Relaxed point defects in ZnGeO3 (Pnma)

Each is one defect in a periodic cell, named by the atoms that it adds and removes. Nearby atoms may have rearranged, and its site needn't be the most stable one. Unless it was free, the lattice is the bulk crystal's, which may come from another functional.

Ca in place of one Ge atom (CaGe15O48Zn16, charge -2), relaxed in r2SCAN:
80
Lattice="0 0 9.9839 -10.1456 0 0 -5.0728 -7.3144 4.992" pbc="T T T"
O -2.216 -1.851 1.948
O -7.29 -1.835 1.918
Ge -7.653 -3.619 2.496
Ge -2.567 -3.645 2.495
Zn -10.313 -1.669 2.466
Zn -5.255 -1.744 2.48
O -9.306 -3.243 3.358
O -4.14 -3.14 3.411
O -9.052 -0.502 3.497
O -3.999 -0.498 3.487
O -11.806 -3.307 4.116
O -6.782 -3.112 4.093
O -1.518 -0.513 4.127
O -6.547 -0.449 4.05
O -5.498 -5.235 4.306
O -10.427 -5.492 4.432
Zn -2.784 -1.834 4.902
Ge -10.082 -7.284 4.989
Ca -5.034 -7.215 4.984
Zn -12.483 -5.381 5.013
Zn -7.406 -5.423 4.996
Ge -10.174 -3.631 4.988
Ge -5.169 -3.578 4.976
Zn -7.856 -1.709 4.956
O -9.867 -1.852 5.601
O -4.81 -1.814 5.579
O -8.412 -6.94 5.847
O -8.659 -4.162 5.938
O -13.303 -6.882 5.953
O -3.649 -4.157 5.966
O -11.224 -4.182 6.501
O -6.139 -4.134 6.544
O -10.851 -6.96 6.684
O -2.317 -1.892 6.821
O -5.975 -6.876 6.866
O -7.241 -1.865 6.856
Ge -2.56 -0.014 7.448
Ge -12.565 -7.265 7.519
Zn -9.928 -5.363 7.464
Zn -4.855 -5.39 7.47
Ge -7.647 -3.619 7.489
Ge -2.581 -3.641 7.477
Zn -5.285 -1.786 7.539
Ge -7.55 -0.006 7.453
Ge -7.571 -7.262 7.552
Zn -10.404 -1.746 7.577
O -12.961 -5.47 8.108
O -7.94 -5.47 8.097
O -9.298 -3.308 8.33
O -8.966 -0.631 8.304
O -4.201 -3.246 8.384
O -4.127 -0.408 8.366
O -1.618 -0.615 8.843
O -6.524 -0.475 9.018
O -11.794 -3.284 9.091
O -6.752 -3.214 9.117
O -10.421 -5.508 9.407
O -5.374 -5.48 9.427
Ge -15.196 -7.305 9.994
Ge -10.106 -7.291 9.987
Zn -12.473 -5.394 10.04
Zn -7.379 -5.431 10.024
Ge -10.148 -3.691 10
Ge -5.123 -3.622 9.99
Zn -2.678 -1.77 9.99
Zn -7.862 -1.647 9.955
O -4.724 -1.832 10.528
O -9.808 -2.02 10.591
O -13.563 -6.892 10.843
O -8.508 -6.899 10.861
O -8.639 -4.239 10.968
O -3.607 -4.137 10.958
O -11.231 -4.218 11.505
O -6.102 -4.099 11.539
O -11.049 -6.87 11.563
O -5.977 -6.879 11.578
Zn -4.887 -5.423 12.44
Zn -9.933 -5.427 12.474
O -7.911 -5.481 13.045
O -13.012 -5.501 13.057

Ca in place of one Ge atom (CaGe15O48Zn16), relaxed in r2SCAN:
80
Lattice="0 0 9.9839 -10.1456 0 0 -5.0728 -7.3144 4.992" pbc="T T T"
O -7.367 -1.825 1.869
O -2.246 -1.863 1.987
Ge -7.703 -3.563 2.488
Ge -2.595 -3.641 2.513
Zn -5.258 -1.715 2.515
Zn -10.382 -1.615 2.478
O -9.375 -3.222 3.316
O -4.186 -3.162 3.402
O -9.045 -0.515 3.497
O -3.966 -0.512 3.506
O -6.538 -0.458 4.03
O -11.835 -3.322 4.139
O -6.818 -3.055 4.063
O -5.632 -5.165 4.205
O -1.511 -0.52 4.165
O -10.376 -5.503 4.436
Zn -2.77 -1.84 4.942
Zn -7.865 -1.673 4.947
Ge -10.014 -7.264 5.039
Ca -4.838 -6.913 4.981
Zn -7.464 -5.373 4.974
Zn -12.407 -5.328 5.02
Ge -10.187 -3.602 4.983
Ge -5.21 -3.553 4.964
O -9.864 -1.835 5.593
O -4.764 -1.799 5.595
O -13.101 -6.948 5.85
O -8.339 -6.941 5.847
O -3.685 -4.173 5.932
O -8.685 -4.133 5.92
O -11.257 -4.177 6.485
O -6.176 -4.16 6.5
O -10.782 -6.976 6.714
O -7.234 -1.86 6.825
O -5.92 -6.93 6.868
O -2.248 -1.842 6.927
Zn -9.923 -5.349 7.437
Ge -12.563 -7.269 7.508
Zn -4.951 -5.359 7.55
Ge -2.628 -3.67 7.454
Ge -7.664 -3.591 7.451
Zn -10.289 -1.714 7.545
Ge -7.552 -7.256 7.561
Zn -5.231 -1.727 7.553
O -13.049 -5.518 8.043
O -7.931 -5.461 8.06
O -9.354 -3.336 8.304
O -4.274 -3.289 8.358
O -8.821 -0.691 8.409
O -3.746 -0.555 8.547
O -6.295 -0.53 8.907
O -11.959 -3.488 9.119
O -6.792 -3.238 9.098
O -10.447 -5.542 9.373
O -1.008 -1.26 9.445
O -5.415 -5.513 9.501
Ge -10.264 -3.763 9.915
Zn -7.724 -1.586 9.901
Ge -15.192 -7.313 10
Ge -10.104 -7.29 9.956
Zn -12.574 -5.383 9.988
Zn -7.469 -5.252 9.972
Ge -5.171 -3.616 9.998
Zn -2.786 -1.869 10.016
O -10.184 -1.919 10.366
O -4.766 -1.851 10.559
O -8.493 -6.803 10.788
O -13.57 -6.891 10.872
O -8.746 -4.031 10.921
O -3.694 -4.164 11.008
O -11.291 -4.221 11.481
O -6.228 -4.138 11.484
O -10.962 -6.899 11.587
O -5.914 -6.988 11.809
Ge -7.664 -7.244 12.298
Ge -12.573 -7.311 12.438
Zn -4.887 -5.321 12.391
Zn -10.004 -5.34 12.474
O -7.987 -5.474 12.991
O -13.003 -5.523 13.083

Ca in place of one Ge atom (CaGe15O48Zn16, charge +2), relaxed in r2SCAN:
80
Lattice="0 0 9.9839 -10.1456 0 0 -5.0728 -7.3144 4.992" pbc="T T T"
O -7.367 -1.821 1.867
O -2.238 -1.869 1.969
Ge -7.72 -3.566 2.479
Ge -2.608 -3.639 2.504
Zn -5.246 -1.706 2.511
Zn -10.383 -1.599 2.518
O -9.395 -3.214 3.311
O -4.201 -3.171 3.39
O -9.014 -0.52 3.526
O -3.944 -0.522 3.508
O -6.506 -0.493 4.018
O -11.856 -3.333 4.14
O -6.85 -3.063 4.069
O -1.478 -0.55 4.136
O -5.66 -5.151 4.184
O -10.378 -5.505 4.436
Zn -2.765 -1.818 4.943
Ge -10.007 -7.254 5.039
Ca -4.815 -6.869 4.982
Zn -12.402 -5.307 5.019
Zn -7.483 -5.349 4.971
Ge -10.192 -3.601 4.98
Ge -5.208 -3.546 4.957
Zn -7.866 -1.65 4.952
O -9.858 -1.831 5.603
O -4.75 -1.811 5.595
O -13.062 -6.962 5.841
O -8.309 -6.954 5.834
O -3.707 -4.211 5.937
O -8.71 -4.142 5.935
O -11.277 -4.182 6.476
O -6.204 -4.178 6.473
O -10.761 -6.973 6.719
O -7.239 -1.864 6.82
O -5.886 -6.948 6.886
O -2.228 -1.841 6.934
Zn -9.929 -5.331 7.434
Ge -12.539 -7.262 7.52
Ge -2.641 -3.667 7.454
Ge -7.677 -3.592 7.452
Zn -10.315 -1.718 7.531
Zn -5.228 -1.712 7.543
Ge -7.552 -7.24 7.556
Zn -4.958 -5.334 7.554
O -13.04 -5.52 8.044
O -7.929 -5.458 8.059
O -9.383 -3.341 8.301
O -4.294 -3.299 8.344
O -8.811 -0.735 8.424
O -3.73 -0.571 8.555
O -6.3 -0.536 8.906
O -11.977 -3.464 9.128
O -6.806 -3.227 9.094
O -10.464 -5.551 9.368
O -5.418 -5.514 9.502
O -0.947 -1.277 9.466
Ge -10.275 -3.786 9.919
Zn -7.714 -1.582 9.917
Ge -15.196 -7.295 10.018
Ge -10.092 -7.29 9.956
Zn -12.586 -5.371 9.99
Zn -7.474 -5.242 9.973
Ge -5.176 -3.609 9.991
Zn -2.78 -1.823 10.017
O -10.163 -1.92 10.37
O -4.756 -1.847 10.555
O -8.467 -6.819 10.769
O -13.553 -6.902 10.872
O -8.76 -4.034 10.922
O -3.712 -4.176 11.015
O -11.312 -4.241 11.474
O -6.249 -4.136 11.47
O -10.939 -6.922 11.599
O -5.9 -6.992 11.829
Ge -7.664 -7.224 12.3
Ge -12.568 -7.305 12.438
Zn -4.903 -5.291 12.383
Zn -10.015 -5.34 12.475
O -8.003 -5.47 12.99
O -13.022 -5.542 13.097

Ca in place of one Ge atom (CaGe15O48Zn16, charge +4), loosely relaxed in r2SCAN:
80
Lattice="0 0 9.9839 -10.1456 0 0 -5.0728 -7.3144 4.992" pbc="T T T"
O -7.36 -1.825 1.871
O -2.223 -1.864 1.962
Ge -7.732 -3.564 2.485
Ge -2.611 -3.625 2.502
Zn -5.247 -1.695 2.497
Zn -10.387 -1.592 2.536
O -9.412 -3.212 3.309
O -4.215 -3.166 3.376
O -9.006 -0.532 3.537
O -3.94 -0.521 3.502
O -6.486 -0.521 4.008
O -11.875 -3.341 4.147
O -6.876 -3.072 4.089
O -1.47 -0.564 4.122
O -5.668 -5.14 4.153
O -10.386 -5.505 4.429
Ge -5.205 -3.535 4.947
Zn -2.764 -1.8 4.947
Ge -9.989 -7.246 5.025
Ca -4.78 -6.841 4.99
Zn -12.385 -5.274 5.016
Zn -7.476 -5.319 4.978
Ge -10.194 -3.591 4.979
Zn -7.866 -1.631 4.964
O -9.857 -1.831 5.61
O -4.74 -1.817 5.596
O -12.991 -6.969 5.825
O -8.286 -6.953 5.824
O -3.733 -4.246 5.938
O -8.736 -4.158 5.956
O -6.235 -4.211 6.436
O -11.295 -4.19 6.468
O -10.738 -6.972 6.718
O -7.232 -1.881 6.821
O -5.861 -6.945 6.9
O -2.223 -1.845 6.934
Zn -9.935 -5.32 7.439
Ge -12.538 -7.267 7.538
Ge -7.546 -7.228 7.55
Ge -2.648 -3.66 7.454
Ge -7.689 -3.596 7.459
Zn -10.316 -1.711 7.532
Zn -5.222 -1.696 7.538
Zn -4.965 -5.306 7.557
O -13.039 -5.525 8.044
O -7.931 -5.456 8.064
O -9.403 -3.348 8.303
O -4.32 -3.32 8.32
O -8.794 -0.758 8.431
O -3.726 -0.578 8.552
O -6.294 -0.543 8.9
O -12 -3.45 9.136
O -6.819 -3.234 9.099
O -10.487 -5.554 9.364
O -5.421 -5.516 9.502
O -0.913 -1.28 9.479
Ge -10.286 -3.795 9.922
Zn -7.693 -1.585 9.919
Ge -10.09 -7.284 9.96
Ge -5.06 -7.287 10.029
Zn -12.597 -5.362 9.991
Zn -7.473 -5.239 9.977
Ge -5.179 -3.605 9.983
Zn -2.767 -1.784 10.014
O -10.148 -1.923 10.377
O -4.741 -1.849 10.545
O -8.458 -6.827 10.763
O -13.533 -6.92 10.861
O -8.784 -4.064 10.942
O -3.731 -4.196 11.028
O -11.338 -4.257 11.467
O -6.267 -4.146 11.462
O -10.928 -6.932 11.608
O -5.891 -6.993 11.834
Ge -7.661 -7.214 12.301
Ge -12.563 -7.299 12.439
Zn -4.9 -5.27 12.373
Zn -10.012 -5.328 12.468
O -8.01 -5.468 13.008
O -13.049 -5.552 13.11

Ca in place of one Ge atom (CaGe15O48Zn16, charge -1, atomic moments summing to 0.9 μB), relaxed in r2SCAN:
80
Lattice="0 0 9.9839 -10.1456 0 0 -5.0728 -7.3144 4.992" pbc="T T T"
O -2.208 -1.851 1.946
O -7.298 -1.839 1.902
Ge -7.669 -3.619 2.49
Ge -2.574 -3.637 2.492
Zn -10.317 -1.653 2.473
Zn -5.259 -1.734 2.502
O -9.323 -3.243 3.356
O -4.15 -3.151 3.405
O -9.033 -0.507 3.503
O -3.978 -0.505 3.498
O -6.527 -0.46 4.037
O -11.822 -3.324 4.123
O -6.792 -3.109 4.08
O -1.496 -0.533 4.122
O -5.512 -5.227 4.296
O -10.419 -5.509 4.428
Zn -2.781 -1.824 4.904
Zn -7.858 -1.701 4.941
Ge -10.063 -7.278 5.016
Ca -5.023 -7.181 4.993
Zn -12.479 -5.354 5.007
Zn -7.417 -5.395 5.004
Ge -10.182 -3.63 4.993
Ge -5.174 -3.575 4.972
O -9.863 -1.851 5.612
O -4.8 -1.817 5.581
O -8.376 -6.955 5.841
O -13.245 -6.911 5.91
O -8.678 -4.164 5.945
O -3.669 -4.174 5.973
O -11.24 -4.19 6.494
O -6.168 -4.14 6.525
O -10.827 -6.96 6.696
O -7.242 -1.862 6.84
O -2.308 -1.894 6.823
O -5.948 -6.881 6.886
Ge -12.559 -7.254 7.518
Zn -4.882 -5.352 7.486
Zn -9.936 -5.347 7.476
Ge -7.663 -3.609 7.486
Ge -2.593 -3.643 7.475
Zn -5.285 -1.773 7.534
Ge -7.561 -7.256 7.558
Zn -10.415 -1.724 7.566
O -12.97 -5.476 8.097
O -7.942 -5.469 8.093
O -9.328 -3.309 8.323
O -4.227 -3.261 8.374
O -8.91 -0.694 8.35
O -4.079 -0.456 8.414
O -1.586 -0.628 8.825
O -6.486 -0.517 8.987
O -11.823 -3.287 9.102
O -6.778 -3.216 9.119
O -10.434 -5.509 9.412
O -5.38 -5.483 9.437
Ge -15.192 -7.297 9.992
Ge -10.095 -7.286 9.984
Zn -12.495 -5.369 10.026
Zn -7.389 -5.403 10.015
Ge -10.166 -3.691 9.995
Ge -5.139 -3.612 9.991
Zn -2.688 -1.755 9.991
Zn -7.868 -1.622 9.957
O -4.734 -1.835 10.544
O -9.799 -2.013 10.591
O -13.546 -6.9 10.842
O -8.483 -6.903 10.853
O -8.67 -4.244 10.976
O -3.635 -4.148 10.975
O -11.252 -4.22 11.496
O -6.138 -4.115 11.52
O -11.008 -6.89 11.584
O -5.936 -6.901 11.604
Ge -12.61 -7.312 12.421
Ge -7.62 -7.303 12.432
Zn -4.895 -5.382 12.435
Zn -9.944 -5.402 12.468
O -7.918 -5.49 13.049
O -13.012 -5.526 13.056

Ca in place of one Ge atom (CaGe15O48Zn16, charge +1, atomic moments summing to 0.9 μB), loosely relaxed in r2SCAN:
80
Lattice="0 0 9.9839 -10.1456 0 0 -5.0728 -7.3144 4.992" pbc="T T T"
Ge -5.016 -0.005 0.024
O -2.161 -1.828 1.923
O -7.244 -1.836 2.009
Ge -7.596 -3.653 2.526
Ge -2.547 -3.594 2.467
Zn -5.229 -1.808 2.484
Zn -10.279 -1.737 2.485
O -9.269 -3.282 3.333
O -9.083 -0.438 3.423
O -4.069 -3.144 3.45
O -4.015 -0.524 3.481
O -11.796 -3.398 4.116
O -6.755 -3.105 4.119
O -1.509 -0.548 4.056
O -6.64 -0.357 4.155
O -5.492 -5.234 4.344
O -10.428 -5.554 4.426
Ge -10.117 -3.706 4.918
Zn -2.786 -1.858 4.872
Ge -10.126 -0.002 4.943
Zn -7.361 -5.486 5.029
Zn -12.464 -5.327 4.996
Ge -5.156 -3.565 4.986
Zn -7.848 -1.746 4.979
Ca -15.003 -7.147 5.158
O -9.852 -1.87 5.474
O -4.85 -1.799 5.601
O -8.379 -7.027 5.8
O -13.107 -6.906 5.908
O -8.628 -4.186 5.944
O -3.634 -4.164 5.989
O -11.146 -4.089 6.553
O -6.087 -3.965 6.611
O -10.788 -6.974 6.726
O -6.065 -6.693 6.795
O -2.322 -1.857 6.818
O -7.477 -1.776 6.959
Zn -10.436 -2.271 7.303
Ge -2.615 -0.01 7.341
Ge -12.524 -7.259 7.538
Ge -7.579 -7.275 7.536
Zn -9.926 -5.402 7.49
Zn -4.871 -5.326 7.508
Ge -7.629 -3.663 7.53
Ge -2.61 -3.654 7.505
Zn -5.294 -1.854 7.557
O -7.966 -5.477 8.114
O -12.925 -5.447 8.111
O -10.306 -0.582 8.15
O -9.195 -3.243 8.411
O -4.161 -3.247 8.43
O -4.002 -0.533 8.449
O -1.445 -0.392 8.779
O -11.721 -3.122 9.045
O -6.555 -0.571 8.971
O -6.694 -3.248 9.132
O -10.439 -5.457 9.415
O -5.328 -5.475 9.422
Ge -10.118 -7.293 9.958
Zn -12.478 -5.45 10.043
Zn -7.347 -5.461 10.025
Ge -10.127 -3.672 10.029
Ge -5.084 -3.652 10.025
Zn -2.725 -1.763 9.969
Zn -7.726 -1.806 10.091
O -4.758 -1.847 10.541
O -9.719 -1.985 10.594
O -8.573 -6.87 10.825
O -3.52 -4.117 10.946
O -13.673 -6.885 10.968
O -8.568 -4.21 10.96
O -6.153 -6.737 11.38
O -11.202 -4.198 11.532
O -10.988 -6.844 11.575
O -6.007 -4.058 11.613
Ge -12.504 -7.28 12.404
Zn -4.928 -5.501 12.454
Zn -9.886 -5.39 12.453
O -13.107 -5.687 13.119
O -7.909 -5.512 13.054

Ca in place of one Ge atom (CaGe15O48Zn16, charge +3, atomic moments summing to 2.7 μB), loosely relaxed in r2SCAN:
80
Lattice="0 0 9.9839 -10.1456 0 0 -5.0728 -7.3144 4.992" pbc="T T T"
O -2.124 -1.734 1.869
O -7.281 -1.832 2.022
Ge -2.524 -3.431 2.436
Zn -10.244 -1.775 2.406
Zn -5.279 -1.832 2.515
Ge -7.596 -3.655 2.55
O -9.252 -3.259 3.335
O -9.204 -0.382 3.337
O -4.046 -3.125 3.45
O -4.108 -0.436 3.391
O -11.788 -3.372 4.09
O -6.699 -3.073 4.099
O -1.565 -0.485 4.061
O -6.643 -0.407 4.18
O -5.509 -5.185 4.307
O -10.43 -5.557 4.377
Ge -10.093 -3.722 4.905
Zn -2.738 -1.848 4.924
Ge -10.133 -0.016 4.949
Zn -12.404 -5.246 4.957
Ge -5.129 -3.53 5.009
Zn -7.845 -1.811 5.028
Ca -14.819 -7.044 5.099
Zn -7.291 -5.571 5.064
O -9.857 -1.867 5.445
O -4.791 -1.77 5.598
O -8.459 -6.973 5.817
O -12.884 -6.891 5.939
O -8.577 -4.162 5.889
O -3.632 -4.195 5.98
O -11.154 -4.131 6.519
O -6.113 -6.609 6.65
O -6.058 -3.913 6.627
O -10.865 -6.961 6.658
O -2.316 -1.876 6.86
O -7.49 -1.802 6.971
Zn -10.428 -2.271 7.268
Ge -7.438 -0.02 7.409
Ge -2.61 -0.022 7.374
Ge -7.589 -7.245 7.515
Zn -9.938 -5.401 7.502
Ge -7.641 -3.665 7.509
Ge -2.602 -3.691 7.511
Zn -4.933 -5.315 7.57
Zn -5.28 -1.893 7.553
Ge -12.604 -7.293 7.66
O -12.954 -5.473 8.141
O -7.969 -5.47 8.07
O -10.394 -0.608 8.213
O -9.219 -3.285 8.38
O -3.998 -0.563 8.436
O -4.158 -3.286 8.457
O -1.469 -0.373 8.89
O -6.506 -0.641 8.958
O -6.717 -3.299 9.143
O -11.741 -3.168 9.062
O -10.449 -5.468 9.427
O -5.39 -5.499 9.485
Zn -2.746 -1.788 9.907
Ge -5.011 -0.027 9.935
Ge -10.108 -7.277 9.973
Zn -7.406 -5.414 9.978
Ge -10.135 -3.651 9.996
Ge -5.1 -3.653 10.043
Zn -12.466 -5.434 10.08
Zn -7.682 -1.847 10.085
O -9.679 -1.938 10.517
O -4.74 -1.862 10.569
O -8.52 -6.86 10.828
O -13.642 -6.91 10.911
O -8.624 -4.223 11.004
O -3.553 -4.162 11.037
O -6.039 -6.853 11.529
O -11.214 -4.134 11.537
O -11.003 -6.819 11.58
O -6.051 -4.08 11.606
Zn -9.885 -5.362 12.413
Zn -4.828 -5.408 12.409
O -7.896 -5.514 13.097
O -13.27 -5.962 13.282
